Relaxed point defects in PdS2 (Pbca)

Each is one defect in a periodic cell, named by the atoms that it adds and removes. Nearby atoms may have rearranged, and its site needn't be the most stable one. Unless it was free, the lattice is the bulk crystal's, which may come from another functional.

One interstitial H atom (HPd32S64, charge +1), loosely relaxed in r2SCAN+rVV10:
97
Lattice="0 11.1155 0 -10.9222 5.5577 0 0 0 15.054" pbc="T T T"
S -3.345 4.355 1.239
S -10.386 7.137 1.259
S -4.938 7.142 1.256
S -8.784 9.924 1.272
S -3.346 9.922 1.252
S -10.389 12.704 1.279
S -4.939 12.691 1.268
S -8.794 15.48 1.259
Pd -2.782 2.189 1.891
Pd -5.498 4.974 1.89
Pd -0.042 4.971 1.909
Pd -8.233 7.753 1.905
Pd -2.781 7.756 1.888
Pd -5.495 10.529 1.922
Pd -0.034 10.533 1.896
Pd -8.234 13.313 1.918
S -0.619 2.787 2.508
S -7.658 5.58 2.519
S -2.226 5.58 2.503
S -6.067 8.357 2.52
S -0.62 8.368 2.515
S -7.661 11.142 2.543
S -2.203 11.133 2.51
S -6.068 13.925 2.517
H -10.635 10.856 3.725
S -3.319 2.836 4.994
S -10.364 5.605 4.991
S -4.918 5.609 4.99
S -8.759 8.37 4.991
S -3.324 8.397 4.98
S -4.908 11.168 4.983
S -8.774 13.957 4.997
S -10.339 11.189 5.135
Pd -0.012 2.215 5.61
Pd -8.198 5.005 5.617
Pd -2.757 5.011 5.608
Pd -5.482 7.784 5.604
Pd -0.04 7.804 5.593
Pd -8.171 10.552 5.583
Pd -2.745 10.564 5.595
Pd -5.48 13.344 5.605
S -2.181 1.608 6.242
S -2.204 7.187 6.246
S -7.632 12.731 6.247
S -6.039 4.394 6.264
S -0.623 4.356 6.255
S -7.632 7.164 6.262
S -6.032 9.952 6.251
S -0.588 9.958 6.253
S -3.294 3.952 8.804
S -10.348 6.729 8.799
S -4.889 6.731 8.797
S -8.754 9.51 8.806
S -3.296 9.512 8.802
S -10.346 12.287 8.793
S -4.887 12.288 8.796
S -8.756 15.069 8.802
Pd -5.451 3.338 9.442
Pd -8.191 6.116 9.442
Pd -2.732 6.116 9.439
Pd -10.91 8.895 9.446
Pd -5.451 8.897 9.446
Pd -8.191 11.674 9.442
Pd -2.731 11.674 9.442
Pd -10.912 14.453 9.44
S -2.153 2.727 10.048
S -0.565 5.512 10.047
S -7.615 8.284 10.049
S -2.155 8.285 10.044
S -7.615 13.843 10.044
S -6.025 5.511 10.054
S -6.025 11.071 10.054
S -0.565 11.067 10.053
S -4.875 2.728 12.531
S -8.753 5.514 12.531
S -3.289 5.509 12.526
S -4.877 8.287 12.526
S -8.75 11.068 12.535
S -3.288 11.07 12.525
S -10.338 13.842 12.529
S -10.34 8.289 12.558
Pd -2.714 3.338 13.148
Pd -10.918 6.118 13.148
Pd -5.453 6.119 13.137
Pd -8.173 8.896 13.148
Pd -2.712 8.896 13.13
Pd -10.918 11.674 13.14
Pd -5.453 11.677 13.14
Pd -8.175 14.454 13.137
S -2.155 1.169 13.791
S -6.02 3.954 13.771
S -0.562 3.962 13.797
S -7.609 6.728 13.787
S -2.153 6.731 13.781
S -6.015 9.512 13.774
S -0.558 9.509 13.775
S -7.61 12.29 13.785

One interstitial H atom (HPd32S64, charge -1), loosely relaxed in r2SCAN+rVV10:
97
Lattice="0 11.1155 0 -10.9222 5.5577 0 0 0 15.054" pbc="T T T"
H -6.72 7.459 0.009
S -8.665 4.446 1.283
S -3.229 4.446 1.272
S -10.258 7.227 1.306
S -8.669 9.985 1.313
S -3.215 9.995 1.285
S -10.261 12.775 1.262
S -4.816 12.774 1.262
S -4.801 7.226 1.37
Pd -2.658 2.276 1.906
Pd -2.639 7.838 1.949
Pd -10.83 10.614 1.916
Pd -5.371 10.613 1.935
Pd -8.11 13.393 1.922
Pd -10.825 16.175 1.915
Pd -5.376 5.053 1.957
Pd -8.13 7.834 2.051
S -0.503 2.89 2.53
S -2.076 5.655 2.53
S -0.471 8.445 2.513
S -2.075 11.221 2.529
S -5.946 13.992 2.526
S -7.55 5.633 2.598
S -5.936 8.456 2.618
S -7.538 11.227 2.553
S -3.256 2.86 5.024
S -10.304 5.631 5.011
S -4.843 5.631 5.031
S -8.711 8.417 5.033
S -3.252 8.415 5.034
S -10.304 11.19 5.012
S -4.843 11.189 5.025
S -8.712 13.974 5.022
Pd -8.14 5.028 5.642
Pd -2.674 5.027 5.637
Pd -10.881 7.805 5.617
Pd -5.419 7.804 5.644
Pd -8.138 10.589 5.638
Pd -2.675 10.585 5.636
Pd -10.878 13.364 5.622
Pd -5.419 13.364 5.635
S -2.111 1.636 6.266
S -5.983 4.413 6.287
S -0.516 4.412 6.271
S -7.578 7.192 6.287
S -2.108 7.19 6.275
S -5.983 9.973 6.283
S -0.517 9.972 6.272
S -7.578 12.752 6.275
S -3.367 3.894 8.794
S -10.415 6.668 8.786
S -4.965 6.67 8.796
S -8.816 9.438 8.802
S -3.374 9.444 8.767
S -10.414 12.221 8.771
S -4.976 12.231 8.773
S -8.816 15.008 8.775
Pd -5.523 3.279 9.443
Pd -0.055 3.272 9.44
Pd -2.804 6.058 9.431
Pd -5.524 8.834 9.441
Pd -0.054 8.831 9.409
Pd -8.263 11.61 9.427
Pd -2.809 11.611 9.381
Pd -8.275 6.048 9.499
S -2.223 2.657 10.02
S -0.631 5.449 10.033
S -2.223 8.233 10.016
S -6.095 11.013 10.045
S -0.659 11.005 10.004
S -7.692 13.782 10.027
S -6.091 5.452 10.062
S -7.686 8.229 10.07
S -8.974 5.403 12.18
S -10.461 13.79 12.443
S -4.961 2.75 12.52
S -3.371 5.494 12.472
S -4.962 8.312 12.547
S -8.824 11.033 12.508
S -3.361 11.079 12.54
S -10.345 8.228 12.575
Pd -8.304 14.437 12.942
Pd -0.084 0.508 13.087
Pd -2.787 3.329 13.12
Pd -5.53 6.132 13.11
Pd -0.076 6.082 13.106
Pd -2.791 8.893 13.12
Pd -5.534 11.703 13.121
Pd -8.207 8.912 13.217
S -6.185 3.988 13.688
S -2.234 6.711 13.736
S -0.619 9.474 13.723
S -7.704 12.316 13.718
S -2.214 1.175 13.805
S -0.62 3.916 13.761
S -6.066 9.572 13.8
S -7.514 6.866 14.127
